Relaxed structures: amorphous SiO2/HfO2 with an oxide layer of 50% Ba and 50% Be

Each slab has the added oxide between SiO2 below and HfO2 above. Learned potentials melted, quenched and relaxed it. DFT then relaxed only its middle, for up to 12 steps.

A slab (Ba4Be4Hf24O104Si24), relaxed in r2SCAN:
160
Lattice="10.5 0 0 0 10.5 0 0 0 29" pbc="T T F"
O 8.34 2.939 5.299
O 9.342 5.638 5.538
O 2.795 9.296 5.729
O 4.373 0.968 5.887
O 0.444 3.66 5.897
O 0.24 7.899 5.862
Si 9.357 4.074 5.985
O 2.63 5.498 6.003
O 7.881 7.636 6.259
O 5.598 9.187 6.309
O 5.832 3.13 6.427
Si 9.432 7.019 6.406
Si 4.148 9.952 6.434
O 2.979 3.093 6.504
Si 1.805 4.212 6.629
O 5.072 6.774 6.597
Si 1.552 8.604 6.602
Si 4.413 2.364 6.735
Si 7.42 2.819 6.707
Si 6.339 7.835 6.873
Si 3.541 6.37 7.052
O 8.438 3.956 7.383
O 2.469 7.542 7.466
O 0.802 9.751 7.465
O 7.462 1.465 7.64
O 9.897 6.681 7.946
O 3.784 10.035 8.027
O 1.189 4.68 8.086
O 4.423 2.023 8.324
O 3.766 5.393 8.326
O 6.7 7.83 8.451
Si 0.62 0.262 8.705
O 9.77 1.144 8.691
O 1.883 1.278 8.705
Si 3.447 0.871 8.888
Si 0.252 5.694 8.947
Si 8.202 1.289 9.095
O 7.873 5.648 9.693
O 8.022 2.769 9.79
Si 6.931 6.966 9.822
O 10.064 4.531 9.859
Si 4.079 5.809 9.867
O 7.578 0.13 10.014
O 0.834 6.778 10.02
O 0.788 10.036 10.12
Si 8.52 4.259 10.242
O 5.584 6.173 10.217
O 3.34 7.209 10.186
O 3.413 0.32 10.445
O 3.522 4.649 10.866
O 7.461 8.074 10.858
Si 1.989 7.274 11.045
Si 1.99 10.272 11.21
Si 7.659 9.643 11.368
O 8.433 4.088 11.843
O 1.984 8.719 11.767
O 8.992 9.836 12.175
O 2.017 6.25 12.311
O 6.291 9.946 12.297
O 1.78 0.787 12.384
Si 3.043 4.98 12.42
Ba 0.098 2.576 12.907
O 7.019 5.923 12.945
Ba 4.172 1.78 13.127
O 2.414 3.747 13.171
O 4.383 5.433 13.21
Si 8.274 4.912 13.268
O 9.622 5.639 13.632
O 5.308 7.793 13.594
Si 5.67 6.243 13.771
Ba 10.061 8.121 13.774
Si 5.979 9.259 13.768
O 7.815 3.761 14.335
O 4.819 10.161 14.493
O 7.358 9.121 14.575
O 5.116 3.038 15.159
Be 6.399 3.926 15.166
O 5.907 5.633 15.252
O 0.012 2.381 15.366
O 2.396 0.181 15.475
O 7.277 1.361 15.828
Si 3.84 10.072 15.899
Ba 2.979 4.825 16.093
Hf 8.092 10 16.247
Hf 8.783 2.671 16.269
O 9.622 8.674 16.294
O 4.159 8.613 16.514
O 7 3.975 16.686
Be 6.654 5.511 16.659
Hf 1.063 1.097 16.923
O 4.421 0.62 16.985
Hf 5.565 2.195 17.018
O 9.462 0.807 17.055
O 2.129 2.74 17.221
O 1.654 6.761 17.511
O 6.823 6.704 17.558
O 6.864 9.551 17.669
O 1.403 9.695 17.711
O 9.36 3.442 18.017
Hf 0.158 7.983 17.984
O 4.437 3.475 18.078
O 4.307 6.18 18.234
Hf 5.237 7.983 18.157
O 9.55 6.252 18.254
O 6.765 1.705 18.58
Be 10.155 4.797 18.799
Be 4.938 4.756 18.975
O 1.288 1.283 19.051
Hf 2.636 2.894 19.241
O 1.262 4.668 19.182
O 6.544 4.732 19.392
Hf 2.467 6.385 19.358
Hf 7.804 6.426 19.37
Hf 7.933 3.035 19.498
O 9.089 8.585 19.514
Hf 2.318 10.007 19.523
Hf 7.702 9.992 19.523
O 3.821 8.482 19.594
O 1.273 8.102 19.742
O 6.549 8.145 19.75
O 3.647 1.167 19.936
O 8.807 1.184 20.009
O 3.724 4.695 20.04
O 9.069 4.756 20.041
O 2.558 2.99 21.595
O 7.81 2.99 21.585
O 2.56 6.489 21.597
O 7.811 6.49 21.585
O 2.558 9.992 21.596
O 7.809 9.991 21.586
O 5.084 2.986 21.791
O 10.337 2.987 21.786
O 5.085 6.485 21.789
O 10.338 6.487 21.784
O 5.084 9.986 21.791
O 10.336 9.986 21.787
Hf 3.971 1.236 22.083
Hf 9.223 1.236 22.071
Hf 3.971 4.735 22.082
Hf 9.223 4.737 22.07
Hf 3.972 8.236 22.081
Hf 9.224 8.236 22.07
Hf 1.306 2.985 23.178
Hf 6.56 2.985 23.172
Hf 1.306 6.485 23.178
Hf 6.56 6.485 23.172
Hf 1.306 9.985 23.178
Hf 6.56 9.985 23.173
O 7.853 1.238 23.543
O 7.853 4.738 23.541
O 7.852 8.237 23.54
O 0.16 1.236 23.599
O 2.601 1.239 23.555
O 5.414 1.235 23.604
O 0.159 4.737 23.6
O 2.6 4.736 23.554
O 5.413 4.736 23.603
O 0.159 8.235 23.6
O 2.601 8.238 23.552
O 5.413 8.235 23.603

A slab (Ba4Be4Hf24O104Si24), relaxed in r2SCAN:
160
Lattice="10.5 0 0 0 10.5 0 0 0 28" pbc="T T F"
O 6.88 1.986 5.011
O 9.453 3.037 5.001
O 0.9 5.006 5.104
O 8.8 5.603 5.225
O 7.811 8.13 5.246
O 8.746 0.333 5.384
O 3.539 5.602 5.402
O 6.226 5.941 5.504
Si 8.409 1.913 5.587
Si 9.922 4.499 5.621
O 1.839 7.519 5.615
O 4.389 0.881 5.663
O 4.967 3.49 5.71
Si 7.684 6.596 5.847
Si 5.539 1.998 5.934
Si 2.026 5.938 5.868
O 10.185 8.838 5.934
O 2.057 10.131 5.915
Si 4.941 5.082 6.021
Si 8.664 9.329 5.994
Si 1.22 8.806 6.358
Si 3.386 0.126 6.705
O 8.416 2.32 7.158
O 10.035 4.465 7.25
O 3.985 9.291 7.391
O 5.978 1.661 7.48
O 1.813 5.718 7.469
O 7.998 6.759 7.462
O 8.048 9.364 7.514
O 4.933 5.23 7.624
O 3.024 1.074 7.948
O 1.68 3.224 8.047
O 1.264 8.725 7.979
Si 0.859 4.606 8.164
O 5.887 7.891 8.173
Si 7.259 2.281 8.273
Si 7.469 8.053 8.314
Si 4.512 8.521 8.692
Si 2.744 2.339 8.869
O 6.688 3.662 8.965
Si 5.191 4.363 8.966
O 4.102 3.183 9.141
O 3.564 7.303 9.143
O 10.272 10.259 9.337
O 7.934 1.376 9.444
Si 0.748 8.921 9.485
O 0.282 4.782 9.655
O 7.774 8.222 9.853
O 4.862 9.583 9.89
O 10.452 7.68 10.029
Si 9.203 0.618 10.142
O 5.039 5.405 10.227
O 2.142 1.852 10.29
Si 3.703 6.351 10.441
O 1.999 9.235 10.489
O 2.51 5.313 10.67
O 9.989 1.851 10.867
Si 0.984 4.984 11.108
Be 9.947 7.148 11.35
O 8.514 10.266 11.339
Si 1.022 2.042 11.447
Si 7.852 8.756 11.38
Si 5.217 10.031 11.42
O 5.672 1.026 11.726
O 3.66 7.361 11.707
O 1.075 3.585 11.923
Si 2.634 8.732 11.911
O 0.15 5.977 12.017
O 6.35 8.948 11.983
O 8.755 7.713 12.15
O 3.85 9.788 12.311
Ba 7.64 2.54 12.352
O 1.263 1.085 12.686
O 1.642 8.49 13.069
Ba 4.017 1.74 13.761
O 9.39 2.136 14.336
O 4.441 4.377 14.332
Ba 4.522 7.048 14.359
Ba 10.079 7.324 14.372
O 9.699 9.692 14.397
Hf 0.315 0.649 14.479
O 6.744 2.993 14.705
Be 3.013 4.369 14.887
O 6.678 5.806 14.985
O 2.31 10.463 15.027
Be 5.873 4.367 15.063
O 2.372 3 15.291
O 2.384 5.726 15.296
Hf 8.245 2.566 15.897
Si 3.153 9.975 16.285
O 4.692 0.082 16.454
O 7.764 0.7 16.581
O 0.038 1.325 16.609
O 8.642 4.485 16.556
O 8.335 7.828 16.717
O 3.168 8.388 16.695
O 5.783 4.375 16.789
O 0.484 7.64 16.835
Hf 7.15 6.038 16.903
O 5.807 7.789 16.859
Hf 1.674 2.517 17.066
O 0.836 4.363 17.137
Hf 1.781 6.202 17.099
Hf 7.169 9.429 17.169
O 2.468 0.465 17.491
O 3.427 2.755 18.063
O 8.627 2.594 18.248
O 3.474 6.024 18.166
Hf 9.628 0.917 18.433
Hf 4.788 4.247 18.444
Hf 9.702 4.374 18.39
Hf 4.506 7.814 18.407
Hf 9.747 7.787 18.373
Hf 4.483 0.854 18.483
Be 2.07 9.887 18.545
O 8.599 6.066 18.556
O 8.618 9.589 18.56
O 5.914 9.664 18.787
O 0.61 2.425 18.922
O 5.747 2.435 18.935
O 0.624 6.13 18.926
O 5.894 6.072 18.862
O 0.65 9.585 18.903
O 3.438 9.503 19.067
O 9.932 4.286 20.546
O 9.93 7.789 20.546
O 4.684 0.793 20.554
O 9.933 0.79 20.55
O 4.683 4.29 20.554
O 4.683 7.791 20.553
O 1.963 0.789 20.745
O 7.213 0.795 20.748
O 1.963 4.292 20.741
O 7.211 4.293 20.748
O 1.962 7.79 20.746
O 7.212 7.794 20.753
Hf 0.848 2.54 21.027
Hf 6.097 2.543 21.037
Hf 0.85 6.039 21.028
Hf 6.1 6.043 21.038
Hf 0.85 9.54 21.03
Hf 6.101 9.544 21.036
Hf 3.436 0.79 22.137
Hf 8.687 0.792 22.137
Hf 3.433 4.29 22.137
Hf 8.688 4.29 22.135
Hf 3.436 7.789 22.138
Hf 8.69 7.791 22.138
O 4.733 2.54 22.514
O 9.985 2.541 22.506
O 4.734 6.042 22.512
O 9.986 6.038 22.503
O 4.734 9.54 22.509
O 9.986 9.536 22.506
O 2.291 2.543 22.553
O 7.542 2.544 22.562
O 2.291 6.04 22.558
O 7.544 6.041 22.564
O 2.291 9.541 22.559
O 7.544 9.547 22.563

A slab (Ba4Be4Hf24O104Si24), relaxed in r2SCAN:
160
Lattice="10.5 0 0 0 10.5 0 0 0 29" pbc="T T F"
O 8.882 0.385 5.197
O 0.942 1.291 5.29
O 3.593 0.827 5.424
O 0.524 9.231 5.419
O 6.196 0.616 5.509
O 0.556 6.672 5.651
Si 10.387 0.167 5.776
O 2.601 3.229 5.932
Si 7.65 1.052 6.042
Si 2.325 1.642 6.033
O 7.774 2.646 5.989
O 9.667 4.363 6.148
O 2.803 8.039 6.155
O 5.389 7.23 6.339
Si 1.197 8.036 6.272
Si 4.857 0.524 6.407
O 7.023 5.058 6.412
O 4.294 5.002 6.743
Si 0.125 5.529 6.717
Si 8.195 3.984 6.769
Si 5.708 5.776 7
Si 4.173 8.086 7.016
Si 2.924 4.26 7.147
O 4.696 9.592 7.108
O 10.269 0.291 7.387
O 1.544 5.079 7.377
O 7.701 0.554 7.594
O 2.305 1.253 7.636
O 4.858 1.587 7.665
O 9.619 6.216 7.811
O 0.794 8.129 7.869
O 8.791 8.791 8.291
Si 8.999 10.402 8.297
O 8.339 3.732 8.365
Si 3.509 1.893 8.542
O 3.883 7.493 8.51
Si 9.894 7.629 8.547
O 3.242 3.494 8.552
O 5.988 5.991 8.588
Si 4.951 6.83 9.553
O 9.127 0.271 9.837
O 10.374 2.487 9.806
Si 8.988 3.418 9.802
O 3.644 1.541 10.101
O 10.184 7.452 10.099
O 5.653 8.061 10.383
Ba 1.606 5.765 10.508
O 4.163 5.902 10.544
O 1.142 0.09 10.595
Si 10.34 1.02 10.568
O 9.395 4.759 10.595
O 7.948 2.65 10.809
O 3.398 9.297 11.111
Si 3.504 2.136 11.635
Si 4.9 8.857 11.584
Si 2.156 10.095 11.792
O 2.868 3.565 11.854
O 5.819 10.125 11.998
O 9.807 1.211 12.102
Si 9.278 5.037 12.228
O 4.995 2.094 12.345
Si 8.515 2.206 12.294
O 2.677 0.994 12.446
Ba 5.268 4.831 12.482
O 7.87 5.735 12.588
O 0.119 5.722 12.711
O 4.712 7.861 12.839
O 9.154 3.534 12.965
O 1.499 9.331 13.028
Si 5.857 0.873 13.057
O 7.359 1.503 13.102
Ba 9.434 8.347 13.153
Be 7.608 5.812 14.134
Ba 1.268 3.485 14.282
Si 4.508 7.58 14.44
O 5.421 0.457 14.514
O 4.133 6.021 14.532
O 6.444 5.157 14.887
O 8.339 6.877 14.891
O 3.296 8.466 15.122
Hf 1.921 9.954 15.083
O 5.819 8.139 15.219
O 10.499 9.69 15.213
O 2.55 1.276 15.321
O 8.086 10.192 15.264
Si 9.427 0.077 16.084
O 9.832 1.637 16.056
O 2.947 4.337 16.189
Hf 6.303 10.112 16.209
Hf 4.891 4.812 16.272
O 0.04 4.348 16.36
Hf 7.171 6.752 16.478
Be 10.309 2.867 16.921
O 1.991 6.96 17.102
O 4.429 10.26 17.11
Hf 3.274 1.523 17.206
O 4.885 2.805 17.189
O 4.862 6.583 17.165
O 1.897 9.832 17.154
O 7.032 1.209 17.328
Hf 3.508 8.16 17.323
O 6.917 4.825 17.351
O 7.031 8.567 17.391
O 1.39 2.566 17.483
Hf 1.527 5.106 17.456
O 8.847 6.655 17.644
O 9.386 10.056 17.681
Be 6.27 2.479 17.852
O 9.524 3.012 18.444
Hf 8.434 4.901 18.763
Hf 8.441 1.213 18.924
Hf 8.44 8.262 18.917
O 2.555 4.394 19.114
Hf 1.194 9.76 19.122
O 2.677 1.196 19.162
O 6.985 2.843 19.216
O 0.069 5.306 19.242
O 2.918 8.486 19.158
Hf 0.98 2.732 19.406
O 7.24 6.554 19.44
O 0.034 8.116 19.517
O 7.392 10.018 19.478
O 0.035 0.92 19.583
Be 0.545 6.599 20.08
O 4.572 2.959 20.518
O 4.537 6.455 20.492
O 4.632 9.973 20.523
O 8.126 4.631 20.863
Hf 3.562 4.705 20.916
O 8.097 1.365 20.956
O 1.944 6.53 20.96
O 8.079 8.22 20.985
O 2.095 9.94 21.033
Hf 3.68 1.2 21.066
O 2.109 2.89 21.093
Hf 3.668 8.218 21.067
Hf 6.548 2.968 21.318
Hf 6.547 6.471 21.318
Hf 6.548 9.969 21.321
O 5.657 1.218 21.943
O 5.659 4.719 21.936
O 5.657 8.219 21.945
O 10.133 2.959 21.974
O 10.132 6.464 21.977
O 10.131 9.963 21.986
Hf 9.069 1.217 22.691
Hf 9.071 4.717 22.678
Hf 9.069 8.217 22.686
O 2.71 1.215 22.864
Hf 1.383 2.964 22.911
O 2.712 4.719 22.863
Hf 1.384 6.465 22.913
O 2.714 8.217 22.874
Hf 1.384 9.963 22.916
O 7.855 2.966 23.037
O 7.853 6.461 23.033
O 7.853 9.963 23.044
O 0.344 1.217 23.76
O 0.344 4.712 23.75
O 0.343 8.211 23.758

A slab (Ba4Be4Hf24O104Si24), relaxed in r2SCAN:
160
Lattice="10.5 0 0 0 10.5 0 0 0 29" pbc="T T F"
O 8.595 2.858 5.408
O 0.786 3.398 5.584
O 10.207 0.818 5.672
O 5.875 2.416 5.729
O 2.65 5.409 5.746
O 3.262 2.797 5.883
O 1.741 9.798 5.948
Si 10.053 2.413 6.01
O 3.583 8.041 5.956
O 4.184 0.282 6.168
Si 7.246 3.088 6.309
Si 2.167 3.931 6.287
Si 4.482 1.883 6.413
O 9.866 8.601 6.366
O 5.073 6.066 6.52
Si 3.209 9.513 6.544
Si 0.245 10.005 6.482
O 7.181 4.684 6.592
Si 3.532 6.531 6.56
O 7.477 7.368 6.558
Si 6.567 6.095 7.095
Si 8.673 8.107 7.39
O 10.048 2.59 7.62
O 7.49 2.323 7.718
O 2.063 4.099 7.922
O 4.572 2.184 8.002
O 2.935 6.519 8.081
O 3.147 9.309 8.146
O 0.291 10.341 8.072
O 8.343 9.506 8.185
Si 8.811 2.454 8.64
O 6.499 6.269 8.716
O 8.938 7.068 8.659
Si 2.335 5.307 8.992
Si 9.527 10.202 9.082
O 5.685 8.497 9.321
Si 7.095 7.562 9.446
O 9.028 1.156 9.55
Si 4.127 9.107 9.478
Si 4.738 1.705 9.585
O 8.762 3.775 9.563
O 0.902 5.569 9.67
O 4.418 0.15 9.893
O 3.492 5.016 10.074
O 6.256 1.931 10.189
O 9.82 9.407 10.454
O 3.701 2.496 10.554
O 3.353 8.32 10.696
O 7.652 7.965 10.911
Si 8.54 4.088 11.122
Si 3.289 3.894 11.242
Si 0.787 5.365 11.28
O 7.316 5.11 11.364
Si 7.074 1.517 11.541
Si 8.614 9.169 11.511
O 7.63 10.469 11.49
O 1.696 4.03 11.595
O 8.26 2.624 11.82
O 9.821 4.858 11.78
O 1.224 6.83 11.812
Si 2.335 8.036 12.051
O 4.092 4.254 12.565
O 5.316 6.302 12.61
O 1.85 9.42 12.605
O 6.118 1.454 12.817
Si 6.771 5.642 12.812
O 9.114 8.924 13.008
Ba 5.513 8.883 13.136
O 3.277 7.303 13.197
O 7.59 6.918 13.433
Si 3.861 5.711 13.488
O 6.874 4.411 13.85
Ba 0.825 0.633 14.168
O 2.432 5.107 14.193
Si 8.619 7.903 14.303
O 3.842 1.782 14.742
Hf 5.931 1.826 14.75
O 9.83 7.008 14.837
O 4.633 5.515 14.927
Ba 9.391 4.512 15.134
Be 6.047 4.887 15.155
O 5.482 10.364 15.217
O 7.742 8.87 15.262
Hf 3.24 3.73 15.544
O 1.33 3.095 15.592
O 7.614 1.435 15.847
O 5.637 3.463 15.889
O 2.047 9.76 15.894
Ba 1.57 6.905 16.113
O 6.984 5.645 16.191
Hf 3.72 0.323 16.289
Hf 6.967 10.104 16.905
O 3.209 2.09 17.142
Be 6.573 4.172 17.074
O 0.432 1.151 17.273
Be 7.999 2.025 17.303
O 2.839 4.701 17.288
O 4.906 8.311 17.257
O 10.095 8.442 17.366
O 5.377 0.777 17.507
O 0.003 4.606 17.486
O 7.921 3.532 17.609
Hf 1.213 2.929 17.736
Hf 6.246 6.757 17.733
Hf 0.953 9.812 17.84
O 5.54 4.863 17.97
O 7.367 8.585 18.137
O 8.174 0.828 18.244
O 2.881 10.379 18.343
O 2.053 8.041 18.395
O 7.883 6.25 18.812
Hf 3.916 4.569 19.047
Hf 9.202 4.651 18.974
Hf 9.113 8.003 19.023
Hf 3.844 8.474 19.008
Hf 4.087 1.376 19.081
O 2.537 2.983 19.32
O 10.086 2.773 19.419
O 4.77 6.628 19.424
Be 9.253 1.06 19.452
O 10.172 10.042 19.51
O 5.133 3.004 19.564
O 10.258 6.403 19.558
O 4.985 10.043 19.648
O 3.817 1.224 21.173
O 9.067 1.23 21.167
O 3.813 4.728 21.171
O 9.062 4.73 21.168
O 3.815 8.228 21.174
O 9.065 8.222 21.17
O 1.092 1.223 21.369
O 6.344 1.224 21.36
O 1.09 4.725 21.373
O 6.34 4.724 21.361
O 1.092 8.218 21.372
O 6.342 8.225 21.361
Hf 5.226 2.974 21.651
Hf 10.478 2.974 21.654
Hf 5.226 6.474 21.65
Hf 10.476 6.471 21.66
Hf 5.226 9.975 21.655
Hf 10.479 9.972 21.654
Hf 2.563 1.222 22.758
Hf 7.813 1.224 22.75
Hf 2.564 4.722 22.759
Hf 7.81 4.724 22.752
Hf 2.564 8.221 22.761
Hf 7.811 8.223 22.753
O 3.857 2.973 23.124
O 9.105 2.976 23.123
O 3.86 6.474 23.127
O 9.105 6.473 23.132
O 3.857 9.976 23.13
O 9.105 9.977 23.121
O 1.415 2.973 23.185
O 6.663 2.974 23.178
O 1.417 6.471 23.191
O 6.664 6.475 23.176
O 1.415 9.97 23.183
O 6.665 9.975 23.178

A slab (Ba4Be4Hf24O104Si24), relaxed in r2SCAN:
160
Lattice="10.5 0 0 0 10.5 0 0 0 29" pbc="T T F"
O 2.804 2.815 5.484
O 8.186 3.61 5.465
O 5.684 2.677 5.631
O 4.209 0.537 5.695
O 9.304 6.249 5.722
O 7.726 0.898 5.849
O 0.268 4.088 5.805
O 0.856 7.983 5.907
Si 4.201 2.12 6.057
Si 7.235 2.443 6.14
Si 9.264 4.665 6.138
O 8.827 8.846 6.148
O 6.186 9.282 6.128
O 3.549 8.567 6.215
Si 1.425 3.113 6.376
Si 9.853 7.605 6.458
Si 4.667 9.713 6.516
Si 7.643 9.903 6.541
O 0.707 1.694 6.77
Si 2.077 8.446 6.89
O 1.689 9.894 7.495
O 4.124 2.274 7.663
O 8.797 4.752 7.693
O 7.365 2.613 7.762
O 1.978 3.761 7.761
Si 0.971 0.713 8.052
O 2.145 7.383 8.123
O 10.065 7.369 8.084
O 4.688 10.034 8.104
O 7.71 10.076 8.151
Si 2.926 2.761 8.63
O 6.633 5.038 8.561
Si 7.881 3.848 8.68
O 10.11 0.345 8.815
O 1.993 1.491 9.06
Si 0.854 7.152 9.088
O 5.611 7.703 9.131
Si 8.649 10.4 9.424
Si 5.137 9.255 9.459
Si 6.303 6.238 9.604
O 0.754 5.59 9.662
O 3.609 3.444 9.905
O 6.091 10.469 9.97
O 8.081 3.739 10.214
O 7.677 6.728 10.326
O 8.118 1.102 10.391
O 8.769 9.106 10.369
O 1.168 7.981 10.47
O 5.332 5.391 10.607
O 5.832 2.589 10.825
O 4.201 9.241 10.822
Si 4.829 3.88 10.909
Si 6.566 1.145 10.982
Si 0.673 4.944 11.156
Si 7.983 8.01 11.292
O 10.171 3.706 11.364
Si 8.584 3.824 11.752
O 1.971 4.174 11.753
O 6.507 8.481 11.796
Si 1.558 7.36 11.975
O 2.962 6.486 12.073
Si 5.236 9.405 12.12
O 0.423 6.171 12.18
O 5.897 0.461 12.372
Ba 1.367 1.651 12.373
O 4.328 4.08 12.448
O 8.119 2.435 12.451
O 8.273 5.083 12.628
O 8.829 7.731 12.595
Si 2.989 4.989 12.785
O 1.529 8.404 13.149
Be 8.6 6.404 13.359
O 4.443 8.972 13.426
Be 2.725 9.12 13.921
O 2.148 0.098 14.027
Si 8.589 2.035 14.004
O 10.137 2.354 14.195
O 8.079 0.505 14.259
O 2.577 4.885 14.306
O 4.21 1.677 14.833
O 7.505 2.876 14.872
O 8.627 6.591 14.875
Hf 6.07 1.084 14.974
Be 4.78 8.618 14.995
Ba 9.978 9.241 14.958
O 3.208 8.824 15.448
O 5.684 7.466 15.729
Hf 2.951 0.368 15.834
O 5.467 9.928 15.853
Ba 0.138 4.607 15.986
Ba 4.408 4.504 16.169
O 1.056 0.539 16.482
Be 7.415 3.16 16.452
Hf 7.46 6.585 16.466
O 6.188 2.034 16.694
O 7.007 4.713 16.745
O 8.721 2.72 17.365
O 9.292 6.554 17.4
O 9.08 10.116 17.49
O 3.481 2.412 17.562
Hf 5.078 8.524 17.592
O 4.106 6.729 17.695
O 3.584 10.097 17.74
Hf 10.301 1.275 17.848
O 0.797 3.055 18.031
O 6.996 7.996 18.002
O 1.28 5.681 18.317
Hf 5.138 1.447 18.365
O 6.078 10.218 18.697
Hf 7.989 9.623 19.036
O 6.202 2.876 19.148
Hf 10.145 6.538 19.112
Hf 2.372 2.803 19.21
Hf 2.871 6.482 19.202
O 1.341 8.067 19.217
O 1.177 0.875 19.294
Hf 8.102 3.096 19.288
Hf 2.389 9.762 19.375
O 8.894 1.226 19.636
O 3.436 4.567 19.679
O 9.192 4.767 19.737
O 3.934 8.312 19.721
O 3.719 1.22 19.836
O 9.166 8.202 19.798
O 2.559 2.933 21.411
O 7.81 2.941 21.414
O 2.564 6.438 21.41
O 7.812 6.437 21.416
O 2.562 9.944 21.414
O 7.813 9.937 21.415
O 5.088 2.936 21.608
O 10.338 2.938 21.61
O 5.09 6.438 21.611
O 10.34 6.436 21.604
O 5.092 9.938 21.605
O 10.34 9.937 21.612
Hf 3.973 1.186 21.898
Hf 9.226 1.187 21.898
Hf 3.977 4.687 21.894
Hf 9.224 4.687 21.899
Hf 3.978 8.189 21.896
Hf 9.226 8.186 21.899
Hf 1.311 2.936 22.998
Hf 6.559 2.936 22.998
Hf 1.312 6.435 22.993
Hf 6.562 6.436 23.001
Hf 1.312 9.937 23
Hf 6.561 9.937 22.998
O 0.163 1.188 23.426
O 2.604 1.188 23.374
O 5.412 1.186 23.424
O 7.853 1.189 23.369
O 0.165 4.69 23.424
O 2.606 4.686 23.364
O 5.414 4.687 23.423
O 7.855 4.689 23.374
O 0.165 8.184 23.424
O 2.606 8.189 23.366
O 5.415 8.191 23.426
O 7.856 8.187 23.372

A slab (Ba4Be4Hf24O104Si24), relaxed in r2SCAN:
160
Lattice="10.5 0 0 0 10.5 0 0 0 29" pbc="T T F"
O 7.322 1.73 5.49
O 6.641 9.567 5.569
O 9.236 10.458 5.598
O 0.609 8.67 5.715
O 7.77 4.581 5.807
O 7.495 7.1 5.755
Si 7.697 0.242 6.042
O 1.306 0.767 5.958
O 10.034 6.24 6.021
O 2.22 6.694 6.215
O 4.83 7.526 6.157
Si 6.352 8.117 6.301
Si 0.179 10.134 6.253
O 3.028 2.708 6.428
Si 7.357 3.101 6.396
Si 8.454 5.959 6.398
O 4.219 4.967 6.518
Si 0.727 7.261 6.515
Si 3.73 6.478 6.782
O 5.844 3.1 7.013
Si 1.938 1.7 7.13
Si 4.263 3.494 7.184
O 8.655 2.882 7.325
O 7.672 0.173 7.676
O 0.671 2.4 7.931
O 6.643 8.289 7.884
O 0.143 10.117 7.883
O 8.443 6.073 8.031
O 0.541 7.594 8.116
O 2.887 0.908 8.217
O 3.634 6.554 8.379
Si 9.725 2.888 8.512
Si 7.491 9.409 8.685
O 3.903 3.24 8.777
Si 0.024 8.908 8.964
O 10.012 4.357 9.147
O 8.926 8.879 9.312
Si 3.557 1.798 9.416
Si 9.04 5.747 9.503
O 9.008 2.095 9.735
O 4.929 1.152 9.923
Si 3.503 6 9.894
O 3.792 9.363 9.989
O 6.556 9.637 9.981
O 2.312 4.829 10.146
O 1.057 9.095 10.203
O 4.966 5.457 10.281
O 7.669 5.815 10.34
Be 0.589 5.007 10.408
O 10.245 6.325 10.387
Si 5.129 10.157 10.523
O 6.711 3.447 10.573
O 2.608 2.172 10.672
O 2.852 7.142 10.816
Si 2.543 8.732 10.841
Si 6.399 5.008 10.926
Si 8.004 2.465 11.021
Si 2.358 3.623 11.387
O 0.739 3.841 11.595
O 7.427 1.194 11.728
O 8.824 3.461 12.023
O 5.043 10.173 12.116
O 2.602 9.214 12.365
O 6.255 5.282 12.493
O 3.263 3.963 12.606
O 10.451 1.471 12.82
Si 10.211 3.037 12.797
Ba 8.894 9.747 12.752
Ba 5.289 2.29 13.074
Si 3.878 9.796 13.282
O 7.562 7.443 13.548
Si 6.995 5.96 13.811
O 3.445 0.659 13.965
O 0.069 3.782 14.161
O 4.565 8.67 14.167
O 7.713 4.741 14.565
O 6.912 10.385 14.613
O 10.491 8.875 14.747
Ba 2.122 5.524 14.841
O 5.797 6.322 14.924
Hf 6.362 8.447 15.166
Ba 1.058 0.845 15.263
O 10.066 6.214 15.337
O 5.704 2.861 15.621
O 8.687 2.349 15.717
Si 9.905 7.753 15.751
Hf 7.068 1.281 15.994
Hf 9.454 4.258 16.013
Hf 6.017 4.723 16.244
O 8.381 8.233 16.211
O 3.981 4.887 16.718
O 0.934 4.251 16.751
O 5.514 8.518 16.851
O 7.798 4.989 17.076
O 0.138 7.925 17.278
O 7.771 0.102 17.387
O 2.729 0.294 17.369
O 5.419 0.915 17.351
O 2.978 7.419 17.463
Be 3.325 5.899 17.695
O 10.296 0.587 17.758
Hf 4.353 2.558 17.941
Hf 3.921 9.225 17.875
Hf 9.173 9.297 17.992
O 9.488 3.608 18.108
O 5.816 3.984 18.206
Be 9.421 2.036 18.599
O 2.48 2.53 18.662
Hf 0.989 4.053 18.816
O 2.486 5.539 18.918
Hf 1.425 0.5 19.013
Hf 1.374 7.399 18.989
Hf 6.575 0.398 19.089
Hf 7.671 4.225 19.052
O 7.919 2.011 19.152
O 7.764 8.964 19.346
O 2.447 9.153 19.309
O 0.07 5.819 19.52
O 7.634 6.077 19.513
O 0.011 9.193 19.537
O 5.109 9.471 19.472
O 5.123 1.939 19.591
O 0.152 2.166 19.614
Be 7.465 7.522 19.914
O 1.233 0.488 21.181
O 6.482 0.488 21.171
O 1.232 3.986 21.178
O 6.48 3.991 21.171
O 1.233 7.492 21.177
O 6.481 7.487 21.169
O 3.954 0.492 21.364
O 9.207 0.489 21.371
O 3.951 3.989 21.363
O 9.206 3.99 21.371
O 3.955 7.489 21.371
O 9.204 7.492 21.365
Hf 5.071 2.241 21.65
Hf 10.322 2.24 21.663
Hf 5.068 5.739 21.652
Hf 10.318 5.742 21.656
Hf 5.071 9.241 21.65
Hf 10.323 9.239 21.661
Hf 2.489 0.488 22.762
Hf 7.734 0.488 22.757
Hf 2.484 3.987 22.761
Hf 7.732 3.989 22.757
Hf 2.484 7.489 22.761
Hf 7.731 7.489 22.756
O 1.19 2.24 23.138
O 6.438 2.242 23.124
O 1.187 5.743 23.129
O 6.434 5.74 23.128
O 1.192 9.238 23.136
O 6.439 9.24 23.125
O 3.634 2.239 23.18
O 8.879 2.239 23.183
O 3.629 5.735 23.181
O 8.877 5.742 23.18
O 3.635 9.242 23.18
O 8.881 9.237 23.184
